Relaxed point defects in Ti5Si4 (Pnma)

Each is one defect in a periodic cell, named by the atoms that it adds and removes. Nearby atoms may have rearranged, and its site needn't be the most stable one. Unless it was free, the lattice is the bulk crystal's, which may come from another functional.

Cu in place of one Ti atom (CuSi32Ti39), relaxed in r2SCAN:
72
Lattice="-6.4884 0 6.6197 0 0 13.2394 0 12.6384 0" pbc="T T T"
Ti -0.97 1.625 1.159
Ti -0.97 4.694 1.159
Ti -0.019 7.538 2.146
Ti -0.019 11.42 2.146
Si -1.947 9.479 2.361
Si -2.102 0.476 3.072
Si -2.102 5.843 3.072
Ti -2.191 3.16 3.287
Si -0.259 9.479 4.024
Ti -2.214 7.912 4.451
Ti -2.214 11.046 4.451
Ti -3.227 1.166 5.425
Ti -3.227 5.153 5.425
Si -1.318 3.16 5.676
Si -3.505 9.479 5.905
Si -1.136 6.803 6.397
Si -1.136 12.155 6.397
Cu -5.385 3.16 6.506
Ti -1.068 9.479 6.594
Si -5.342 0.426 6.869
Si -5.342 5.893 6.869
Si -3.031 3.16 7.305
Si -5.191 9.479 7.559
Ti -1.054 1.599 7.758
Ti -1.054 4.721 7.758
Ti -3.266 7.529 7.788
Ti -3.266 11.429 7.788
Ti -4.318 1.618 8.772
Ti -4.318 4.701 8.772
Ti -0.021 7.529 8.76
Ti -0.021 11.428 8.76
Si -1.949 9.479 8.989
Si -6.258 3.16 9.354
Si -2.129 0.484 9.693
Si -2.129 5.835 9.693
Ti -2.181 3.16 9.907
Ti -4.314 9.479 9.953
Si -4.382 6.788 10.157
Si -4.382 12.17 10.157
Si -0.264 9.479 10.638
Si -4.522 3.16 10.908
Ti -6.486 1.195 11.127
Ti -6.486 5.124 11.127
Ti -2.204 7.897 11.078
Ti -2.204 11.061 11.078
Ti -3.205 1.218 12.085
Ti -3.205 5.101 12.085
Ti -5.452 7.906 12.098
Ti -5.452 11.052 12.098
Si -1.256 3.16 12.3
Si -3.5 9.479 12.521
Si -1.127 6.783 13.02
Si -1.127 12.175 13.02
Ti -1.066 9.479 13.208
Ti -5.421 3.16 13.282
Si -5.354 0.485 13.476
Si -5.354 5.835 13.476
Si -2.96 3.16 13.953
Si -5.191 9.479 14.178
Ti -3.258 7.526 14.402
Ti -3.258 11.432 14.402
Ti -4.272 1.602 15.418
Ti -4.272 4.717 15.418
Si -6.241 3.16 15.851
Ti -4.314 9.479 16.569
Si -4.375 6.811 16.757
Si -4.375 12.146 16.757
Si -4.552 3.16 17.502
Ti -6.479 1.155 17.69
Ti -6.479 5.165 17.69
Ti -5.457 7.911 18.704
Ti -5.457 11.047 18.704

Cu in place of one Si atom (CuSi31Ti40), relaxed in r2SCAN:
72
Lattice="-6.4884 0 6.6197 0 0 13.2394 0 12.6384 0" pbc="T T T"
Ti -1.044 1.587 1.119
Ti -1.033 4.723 1.142
Ti -0.012 7.538 2.146
Ti -0.048 11.39 2.172
Si -1.956 9.473 2.375
Si -2.113 0.482 3.076
Si -2.107 5.838 3.084
Ti -2.173 3.158 3.276
Si -0.261 9.473 4.032
Ti -2.218 7.913 4.46
Ti -2.214 11.047 4.457
Ti -3.224 1.222 5.434
Ti -3.228 5.116 5.445
Si -1.293 3.16 5.663
Si -3.505 9.485 5.917
Si -1.132 6.802 6.398
Si -1.124 12.151 6.396
Ti -5.424 3.189 6.626
Ti -1.067 9.476 6.604
Si -5.354 5.84 6.843
Cu -5.397 0.49 6.868
Si -2.991 3.162 7.308
Si -5.187 9.489 7.579
Ti -1.035 1.595 7.753
Ti -1.035 4.723 7.757
Ti -3.255 7.539 7.795
Ti -3.205 11.38 7.823
Ti -4.256 1.582 8.745
Ti -4.275 4.722 8.785
Ti -0.012 7.526 8.766
Ti -0.007 11.433 8.772
Si -1.93 9.465 9.003
Si -6.222 3.135 9.191
Si -2.107 0.47 9.69
Si -2.11 5.834 9.704
Ti -2.177 3.152 9.892
Ti -4.307 9.474 9.964
Si -4.391 12.147 10.131
Si -4.375 6.802 10.155
Si -0.254 9.495 10.661
Si -4.547 3.153 10.859
Ti -6.477 1.203 11.092
Ti -0.002 1.226 11.057
Ti -6.465 5.104 11.091
Ti -2.206 7.908 11.083
Ti -2.22 11.047 11.081
Ti -3.24 1.21 12.051
Ti -3.232 5.112 12.066
Ti -5.453 7.913 12.104
Ti -5.447 11.045 12.095
Si -1.294 3.154 12.285
Si -3.5 9.477 12.539
Si -1.131 6.803 13.024
Si -1.132 12.15 13.022
Ti -1.068 9.472 13.23
Ti -5.42 3.161 13.251
Si -5.352 0.482 13.46
Si -5.357 5.835 13.459
Si -2.988 3.164 13.938
Si -5.19 9.482 14.192
Ti -3.262 7.528 14.412
Ti -3.258 11.435 14.419
Ti -4.275 1.597 15.399
Ti -4.275 4.73 15.402
Si -6.229 3.164 15.829
Ti -4.314 9.487 16.586
Si -4.38 6.805 16.78
Si -4.389 12.175 16.805
Si -4.546 3.162 17.487
Ti -6.475 5.116 17.716
Ti -5.457 7.926 18.727
Ti -5.451 11.079 18.761

Ca in place of one Ti atom (CaSi32Ti39), relaxed in r2SCAN:
72
Lattice="-6.4884 0 6.6197 0 0 13.2394 0 12.6384 0" pbc="T T T"
Ti -1.048 1.615 1.136
Ti -1.049 4.747 1.126
Ti -0.014 7.541 2.142
Si -1.943 9.477 2.37
Si -2.227 0.446 3.014
Si -2.117 5.847 3.085
Ti -2.19 3.188 3.267
Si -0.258 9.495 4.017
Ca -0.002 1.109 4.432
Ti -2.205 7.916 4.452
Ti -2.233 11.046 4.469
Ti -3.264 1.217 5.449
Ti -3.248 5.139 5.452
Si -1.329 3.222 5.688
Si -3.501 9.467 5.906
Si -1.13 6.807 6.394
Si -1.142 12.087 6.475
Ti -5.421 3.17 6.631
Ti -1.065 9.458 6.603
Si -5.364 5.843 6.842
Si -5.367 0.485 6.86
Si -2.991 3.174 7.333
Si -5.177 9.453 7.555
Ti -1.033 1.6 7.771
Ti -1.043 4.748 7.773
Ti -3.252 7.528 7.789
Ti -3.245 11.384 7.794
Ti -6.48 11.366 8.707
Ti -4.252 1.603 8.782
Ti -4.261 4.752 8.774
Ti -0.011 7.523 8.761
Ti -0.012 11.399 8.796
Si -1.931 9.453 8.995
Si -6.217 3.217 9.17
Si -2.093 0.475 9.712
Si -2.104 5.848 9.71
Ti -2.172 3.168 9.898
Ti -4.301 9.452 9.95
Si -4.289 12.075 10.108
Si -4.377 6.805 10.153
Si -0.244 9.464 10.65
Si -4.518 3.216 10.872
Ti -6.476 5.131 11.091
Ti -2.206 7.91 11.077
Ti -2.177 11.026 11.074
Ti -3.244 1.217 12.068
Ti -3.215 5.142 12.076
Ti -5.456 7.922 12.089
Ti -5.428 11.016 12.119
Si -1.307 3.17 12.289
Si -3.489 9.468 12.532
Si -1.127 6.817 13.016
Si -1.144 12.163 13.015
Ti -1.057 9.479 13.22
Ti -5.425 3.185 13.28
Si -5.331 0.421 13.541
Si -5.359 5.847 13.459
Si -2.993 3.176 13.945
Si -5.186 9.461 14.191
Ti -3.249 7.535 14.412
Ti -3.281 11.399 14.414
Ti -4.307 1.625 15.411
Ti -4.284 4.743 15.4
Si -6.241 3.177 15.842
Ti -4.307 9.481 16.576
Si -4.368 6.81 16.769
Si -4.406 12.162 16.781
Si -4.552 3.181 17.491
Ti -6.473 1.221 17.727
Ti -6.476 5.118 17.72
Ti -5.447 7.906 18.71
Ti -5.452 11.043 18.729

Ca in place of one Si atom (CaSi31Ti40), relaxed in r2SCAN:
72
Lattice="-6.4884 0 6.6197 0 0 13.2394 0 12.6384 0" pbc="T T T"
Ti -1.055 1.588 1.101
Ti -1.041 4.747 1.151
Ti -0.026 7.562 2.152
Ti -0.16 11.33 2.218
Si -1.993 9.455 2.39
Si -2.103 0.449 3.021
Si -2.118 5.845 3.09
Ti -2.157 3.156 3.276
Si -0.291 9.464 4.049
Ti -2.237 7.903 4.478
Ti -2.241 11.054 4.465
Ti -2.965 1.354 5.276
Ti -3.229 5.115 5.454
Si -1.243 3.216 5.667
Si -3.517 9.48 5.915
Si -1.144 6.802 6.407
Si -1.104 12.159 6.385
Ti -1.079 9.472 6.604
Ti -5.421 3.28 6.651
Ca -5.031 0.362 6.856
Si -5.359 5.876 6.858
Si -2.996 3.157 7.291
Si -5.193 9.524 7.577
Ti -1.046 1.605 7.751
Ti -1.029 4.738 7.774
Ti -3.293 7.537 7.781
Ti -3.035 11.231 7.898
Ti -4.273 4.745 8.785
Ti -0.004 7.492 8.762
Ti -0.021 11.423 8.77
Ti -4.188 1.724 8.94
Si -1.93 9.352 9.013
Si -6.224 3.154 9.181
Si -2.095 0.439 9.685
Si -2.113 5.837 9.71
Ti -2.168 3.164 9.905
Ti -4.325 9.455 9.965
Si -4.411 12.128 10.051
Si -4.398 6.806 10.156
Si -0.297 9.413 10.629
Si -4.557 3.231 10.904
Ti -0.039 1.225 11.004
Ti -2.245 11.004 11.044
Ti -6.484 1.205 11.06
Ti -6.473 5.155 11.094
Ti -2.246 7.878 11.116
Ti -3.261 1.223 12.02
Ti -3.221 5.149 12.091
Ti -5.463 7.91 12.11
Ti -5.445 11.05 12.071
Si -1.286 3.167 12.29
Si -3.519 9.477 12.543
Si -1.134 6.818 13.041
Si -1.201 12.151 12.998
Ti -1.096 9.475 13.239
Ti -5.413 3.175 13.276
Si -5.352 0.488 13.45
Si -5.36 5.842 13.463
Si -2.982 3.173 13.934
Si -5.209 9.477 14.188
Ti -3.28 7.521 14.411
Ti -3.308 11.418 14.425
Ti -4.26 1.604 15.391
Ti -4.279 4.74 15.396
Si -6.219 3.168 15.83
Ti -4.342 9.494 16.59
Si -4.383 6.804 16.788
Si -4.425 12.224 16.858
Si -4.552 3.161 17.497
Ti -6.473 5.124 17.723
Ti -5.562 10.929 18.643
Ti -5.465 7.93 18.732

Mo in place of one Ti atom (MoSi32Ti39), relaxed in r2SCAN:
72
Lattice="-6.4884 0 6.6197 0 0 13.2394 0 12.6384 0" pbc="T T T"
Ti -1.028 1.593 1.142
Ti -1.028 4.726 1.142
Ti -0.015 7.521 2.141
Ti -0.015 11.436 2.141
Si -1.944 9.479 2.366
Si -2.115 0.482 3.088
Si -2.115 5.838 3.088
Ti -2.179 3.16 3.285
Si -0.255 9.479 4.02
Ti -2.209 7.914 4.452
Ti -2.209 11.044 4.452
Ti -3.223 1.212 5.452
Ti -3.223 5.107 5.452
Si -1.296 3.16 5.672
Si -3.501 9.479 5.909
Si -1.131 6.804 6.394
Si -1.131 12.154 6.394
Mo -5.425 3.16 6.648
Ti -1.066 9.479 6.595
Si -5.354 0.479 6.841
Si -5.354 5.84 6.841
Si -2.991 3.16 7.323
Si -5.188 9.479 7.565
Ti -1.045 1.587 7.759
Ti -1.045 4.732 7.759
Ti -3.261 7.524 7.789
Ti -3.261 11.434 7.789
Ti -4.285 1.589 8.781
Ti -4.285 4.73 8.781
Ti -0.015 7.533 8.758
Ti -0.015 11.425 8.758
Si -1.945 9.479 8.985
Si -6.232 3.16 9.225
Si -2.11 0.479 9.708
Si -2.11 5.84 9.708
Ti -2.182 3.16 9.896
Ti -4.309 9.479 9.956
Si -4.374 6.799 10.156
Si -4.374 12.158 10.156
Si -0.258 9.479 10.639
Si -4.539 3.16 10.872
Ti -6.469 1.207 11.094
Ti -6.469 5.112 11.094
Ti -2.211 7.912 11.075
Ti -2.211 11.046 11.075
Ti -3.219 1.216 12.074
Ti -3.219 5.103 12.074
Ti -5.452 7.912 12.096
Ti -5.452 11.046 12.096
Si -1.307 3.16 12.288
Si -3.499 9.479 12.529
Si -1.134 6.799 13.016
Si -1.134 12.159 13.016
Ti -1.064 9.479 13.214
Ti -5.42 3.16 13.266
Si -5.356 0.48 13.464
Si -5.356 5.839 13.464
Si -2.984 3.16 13.96
Si -5.19 9.479 14.181
Ti -3.26 7.531 14.41
Ti -3.26 11.426 14.41
Ti -4.286 1.591 15.412
Ti -4.286 4.728 15.412
Si -6.24 3.16 15.836
Ti -4.311 9.479 16.573
Si -4.376 6.801 16.773
Si -4.376 12.156 16.773
Si -4.544 3.16 17.493
Ti -6.47 1.213 17.726
Ti -6.47 5.106 17.726
Ti -5.455 7.914 18.715
Ti -5.455 11.043 18.715

Mo in place of one Si atom (MoSi31Ti40), relaxed in r2SCAN:
72
Lattice="-6.4884 0 6.6197 0 0 13.2394 0 12.6384 0" pbc="T T T"
Ti -1.033 1.629 1.143
Ti -1.033 4.69 1.143
Ti 0.001 7.537 2.146
Ti 0.001 11.421 2.146
Si -1.937 9.479 2.37
Si -2.124 0.481 3.065
Si -2.124 5.838 3.065
Ti -2.192 3.16 3.265
Si -0.258 9.479 4.023
Ti -2.208 7.907 4.447
Ti -2.208 11.051 4.447
Ti -0.015 1.149 4.489
Ti -0.015 5.171 4.489
Ti -3.246 1.199 5.434
Ti -3.246 5.12 5.434
Si -1.334 3.16 5.643
Si -3.496 9.479 5.902
Si -1.142 6.813 6.396
Si -1.142 12.144 6.396
Ti -5.446 3.16 6.625
Ti -1.069 9.479 6.596
Si -5.364 0.487 6.84
Si -5.364 5.832 6.84
Si -3.011 3.16 7.299
Si -5.184 9.479 7.56
Ti -1.06 1.586 7.75
Ti -1.06 4.733 7.75
Ti -3.262 7.538 7.786
Ti -3.262 11.419 7.786
Ti -4.288 1.585 8.777
Ti -4.288 4.734 8.777
Ti -0.02 7.536 8.76
Ti -0.02 11.422 8.76
Si -1.944 9.479 8.986
Si -6.19 3.16 9.316
Si -2.106 0.46 9.694
Si -2.106 5.859 9.694
Ti -2.2 3.16 9.872
Ti -4.31 9.479 9.951
Si -4.373 6.816 10.157
Si -4.373 12.142 10.157
Si -0.251 9.479 10.643
Mo -4.243 3.16 11.074
Ti -2.204 7.922 11.078
Ti -2.204 11.036 11.078
Ti -3.186 1.012 12.144
Ti -3.186 5.307 12.144
Ti -5.456 7.918 12.094
Ti -5.456 11.039 12.094
Si -1.36 3.16 12.263
Si -3.501 9.479 12.531
Si -1.11 6.817 13.037
Si -1.11 12.141 13.037
Ti -5.459 3.16 13.194
Ti -1.06 9.479 13.217
Si -5.382 0.477 13.467
Si -5.382 5.842 13.467
Si -3.038 3.16 13.863
Si -5.187 9.479 14.185
Ti -3.255 7.543 14.412
Ti -3.255 11.415 14.412
Ti -4.281 1.596 15.398
Ti -4.281 4.723 15.398
Si -6.233 3.16 15.821
Ti -4.304 9.479 16.573
Si -4.381 6.805 16.766
Si -4.381 12.153 16.766
Si -4.552 3.16 17.484
Ti -6.48 1.208 17.719
Ti -6.48 5.111 17.719
Ti -5.446 7.911 18.716
Ti -5.446 11.046 18.716

Pd in place of one Ti atom (PdSi32Ti39), relaxed in r2SCAN:
72
Lattice="-6.4884 0 6.6197 0 0 13.2394 0 12.6384 0" pbc="T T T"
Ti -0.995 1.613 1.165
Ti -0.995 4.706 1.165
Ti -0.018 7.531 2.149
Ti -0.018 11.427 2.149
Si -1.947 9.479 2.361
Si -2.104 0.474 3.077
Si -2.104 5.845 3.077
Ti -2.184 3.16 3.283
Si -0.257 9.479 4.023
Ti -2.215 7.914 4.453
Ti -2.215 11.043 4.453
Ti -3.211 1.158 5.428
Ti -3.211 5.161 5.428
Si -1.319 3.16 5.674
Si -3.505 9.479 5.907
Si -1.135 6.805 6.396
Si -1.135 12.152 6.396
Pd -5.38 3.16 6.484
Ti -1.067 9.479 6.595
Si -5.342 0.437 6.868
Si -5.342 5.882 6.868
Si -3.024 3.16 7.314
Si -5.19 9.479 7.561
Ti -1.056 1.595 7.757
Ti -1.056 4.725 7.757
Ti -3.266 7.53 7.787
Ti -3.266 11.427 7.787
Ti -4.311 1.606 8.789
Ti -4.311 4.713 8.789
Ti -0.019 7.531 8.761
Ti -0.019 11.427 8.761
Si -1.947 9.479 8.99
Si -6.251 3.16 9.34
Si -2.128 0.48 9.693
Si -2.128 5.84 9.693
Ti -2.183 3.16 9.904
Ti -4.312 9.479 9.955
Si -4.381 6.794 10.16
Si -4.381 12.164 10.16
Si -0.262 9.479 10.639
Si -4.522 3.16 10.908
Ti 0 1.143 11.058
Ti -6.483 1.194 11.123
Ti -6.483 5.125 11.123
Ti 0 5.176 11.058
Ti -2.205 7.9 11.08
Ti -2.205 11.058 11.08
Ti -3.206 1.211 12.086
Ti -3.206 5.108 12.086
Ti -5.453 7.907 12.1
Ti -5.453 11.05 12.1
Si -1.271 3.16 12.291
Si -3.5 9.479 12.525
Si -1.127 6.783 13.019
Si -1.127 12.175 13.019
Ti -1.066 9.479 13.209
Ti -5.424 3.16 13.282
Si -5.356 0.484 13.474
Si -5.356 5.836 13.474
Si -2.966 3.16 13.951
Si -5.19 9.479 14.18
Ti -3.257 7.526 14.403
Ti -3.257 11.432 14.403
Ti -4.275 1.597 15.414
Ti -4.275 4.722 15.414
Si -6.244 3.16 15.85
Ti -4.314 9.479 16.571
Si -4.376 6.809 16.76
Si -4.376 12.148 16.76
Si -4.54 3.16 17.476
Ti -5.455 7.908 18.706
Ti -5.455 11.05 18.706

Pd in place of one Si atom (PdSi31Ti40), relaxed in r2SCAN:
72
Lattice="-6.4884 0 6.6197 0 0 13.2394 0 12.6384 0" pbc="T T T"
Ti -1.055 1.586 1.122
Ti -1.031 4.725 1.146
Ti -0.018 7.535 2.147
Ti -0.066 11.359 2.185
Si -1.965 9.463 2.38
Si -2.106 0.47 3.069
Si -2.105 5.84 3.084
Ti -2.166 3.159 3.273
Si -0.267 9.466 4.038
Ti -2.223 7.911 4.465
Ti -2.217 11.045 4.462
Ti -3.178 1.257 5.407
Ti -3.222 5.121 5.444
Si -1.279 3.175 5.662
Si -3.514 9.485 5.916
Si -1.134 6.803 6.398
Si -1.123 12.156 6.399
Ti -5.419 3.198 6.615
Ti -1.074 9.475 6.604
Si -5.353 5.84 6.841
Pd -5.356 0.455 6.876
Si -2.98 3.179 7.305
Si -5.194 9.481 7.577
Ti -1.032 1.602 7.755
Ti -1.029 4.733 7.761
Ti -3.26 7.537 7.794
Ti -3.195 11.365 7.838
Ti -4.218 1.603 8.777
Ti -4.273 4.727 8.784
Ti -0.012 7.518 8.765
Ti -0.01 11.431 8.779
Si -1.935 9.451 9.003
Si -6.212 3.134 9.185
Si -2.095 0.462 9.691
Si -2.111 5.836 9.706
Ti -2.17 3.157 9.895
Ti -4.314 9.477 9.961
Si -4.392 12.149 10.134
Si -4.379 6.803 10.155
Si -0.264 9.474 10.651
Si -4.543 3.168 10.866
Ti -0.004 1.251 11.043
Ti -6.472 1.209 11.09
Ti -6.46 5.112 11.088
Ti -2.216 7.902 11.089
Ti -2.221 11.038 11.075
Ti -3.241 1.215 12.049
Ti -3.228 5.12 12.071
Ti -5.457 7.911 12.104
Ti -5.452 11.047 12.095
Si -1.298 3.165 12.288
Si -3.508 9.476 12.539
Si -1.135 6.8 13.025
Si -1.181 12.143 13.025
Ti -1.077 9.462 13.232
Ti -5.415 3.167 13.254
Si -5.352 0.484 13.461
Si -5.355 5.839 13.458
Si -2.989 3.169 13.941
Si -5.198 9.479 14.19
Ti -3.269 7.527 14.41
Ti -3.272 11.425 14.425
Ti -4.271 1.597 15.403
Ti -4.272 4.737 15.398
Si -6.224 3.172 15.826
Ti -4.321 9.482 16.585
Si -4.381 6.803 16.78
Si -4.383 12.166 16.795
Si -4.539 3.176 17.477
Ti -6.473 5.117 17.714
Ti -5.459 7.921 18.726
Ti -5.481 11.058 18.737

Co in place of one Ti atom (CoSi32Ti39, net moment 1.9 μB), relaxed in r2SCAN:
72
Lattice="-6.4884 0 6.6197 0 0 13.2394 0 12.6384 0" pbc="T T T"
Ti -0.983 1.617 1.147
Ti -0.983 4.702 1.147
Ti -0.015 7.526 2.141
Ti -0.015 11.432 2.141
Si -1.943 9.479 2.361
Si -2.105 0.48 3.073
Si -2.105 5.84 3.073
Ti -2.189 3.16 3.287
Si -0.255 9.479 4.022
Ti -2.21 7.911 4.449
Ti -2.21 11.046 4.449
Ti -3.222 1.17 5.43
Ti -3.222 5.149 5.43
Si -1.316 3.16 5.674
Si -3.502 9.479 5.904
Si -1.133 6.802 6.395
Si -1.133 12.156 6.395
Co -5.425 3.16 6.62
Ti -1.066 9.479 6.593
Si -5.347 0.464 6.849
Si -5.347 5.856 6.849
Si -3.06 3.16 7.279
Si -5.187 9.479 7.56
Ti -1.066 1.601 7.755
Ti -1.066 4.718 7.755
Ti -3.265 7.523 7.786
Ti -3.265 11.434 7.786
Ti -4.304 1.606 8.769
Ti -4.304 4.713 8.769
Ti -0.02 7.531 8.758
Ti -0.02 11.427 8.758
Si -1.947 9.479 8.987
Si -6.243 3.16 9.293
Si -2.121 0.483 9.698
Si -2.121 5.836 9.698
Ti -2.184 3.16 9.903
Ti -4.31 9.479 9.955
Si -4.379 6.79 10.156
Si -4.379 12.168 10.156
Si -0.26 9.479 10.639
Si -4.53 3.16 10.892
Ti -6.48 1.202 11.111
Ti -6.48 5.117 11.111
Ti -2.206 7.901 11.076
Ti -2.206 11.057 11.076
Ti -3.202 1.222 12.083
Ti -3.202 5.097 12.083
Ti -5.45 7.905 12.098
Ti -5.45 11.053 12.098
Si -1.238 3.16 12.301
Si -3.499 9.479 12.523
Si -1.129 6.788 13.018
Si -1.129 12.17 13.018
Ti -1.063 9.479 13.209
Ti -5.421 3.16 13.276
Si -5.356 0.488 13.476
Si -5.356 5.831 13.476
Si -2.963 3.16 13.953
Si -5.19 9.479 14.177
Ti -3.258 7.528 14.405
Ti -3.258 11.429 14.405
Ti -4.278 1.607 15.427
Ti -4.278 4.712 15.427
Si -6.244 3.16 15.856
Ti -4.312 9.479 16.569
Si -4.375 6.809 16.759
Si -4.375 12.148 16.759
Si -4.569 3.16 17.551
Ti -6.474 1.17 17.704
Ti -6.474 5.149 17.704
Ti -5.454 7.909 18.709
Ti -5.454 11.049 18.709

Co in place of one Si atom (CoSi31Ti40, net moment 1.6 μB), relaxed in r2SCAN:
72
Lattice="-6.4884 0 6.6197 0 0 13.2394 0 12.6384 0" pbc="T T T"
Ti -0.954 1.639 1.167
Ti -0.954 4.68 1.167
Ti -0.009 7.537 2.139
Ti -0.009 11.421 2.139
Si -1.938 9.479 2.368
Si -2.105 0.482 3.071
Si -2.105 5.837 3.071
Ti -2.162 3.16 3.28
Si -0.252 9.479 4.017
Ti -2.2 7.907 4.448
Ti -2.2 11.05 4.448
Ti -3.209 1.206 5.446
Ti -3.209 5.113 5.446
Si -1.281 3.16 5.657
Si -3.502 9.479 5.899
Si -1.136 6.81 6.407
Si -1.136 12.147 6.407
Ti -5.414 3.16 6.594
Ti -1.069 9.479 6.594
Si -5.336 0.48 6.824
Si -5.336 5.84 6.824
Si -2.994 3.16 7.322
Si -5.188 9.479 7.557
Ti -1.036 1.599 7.754
Ti -1.036 4.72 7.754
Ti -3.266 7.536 7.788
Ti -3.266 11.421 7.788
Ti -4.379 1.635 8.804
Ti -4.379 4.685 8.804
Ti -0.017 7.527 8.765
Ti -0.017 11.43 8.765
Si -1.948 9.479 8.985
Co -6.326 3.16 9.386
Si -2.138 0.499 9.694
Si -2.138 5.82 9.694
Ti -2.188 3.16 9.891
Ti -4.306 9.479 9.95
Si -4.374 6.798 10.152
Si -4.374 12.159 10.152
Si -0.262 9.479 10.639
Si -4.585 3.16 10.884
Ti -6.464 1.138 11.123
Ti -6.464 5.181 11.123
Ti -2.207 7.899 11.069
Ti -2.207 11.058 11.069
Ti -3.24 1.23 12.067
Ti -3.24 5.09 12.067
Ti -5.456 7.91 12.097
Ti -5.456 11.047 12.097
Si -1.292 3.16 12.273
Si -3.5 9.479 12.521
Si -1.135 6.791 13.021
Si -1.135 12.167 13.021
Ti -1.065 9.479 13.212
Ti -5.41 3.16 13.282
Si -5.349 0.472 13.481
Si -5.349 5.847 13.481
Si -2.962 3.16 13.943
Si -5.188 9.479 14.183
Ti -3.261 7.544 14.41
Ti -3.261 11.413 14.41
Ti -4.266 1.599 15.397
Ti -4.266 4.72 15.397
Si -6.234 3.16 15.834
Ti -4.309 9.479 16.572
Si -4.366 6.798 16.77
Si -4.366 12.16 16.77
Si -4.538 3.16 17.481
Ti -6.472 1.207 17.702
Ti -6.472 5.112 17.702
Ti -5.459 7.911 18.708
Ti -5.459 11.047 18.708
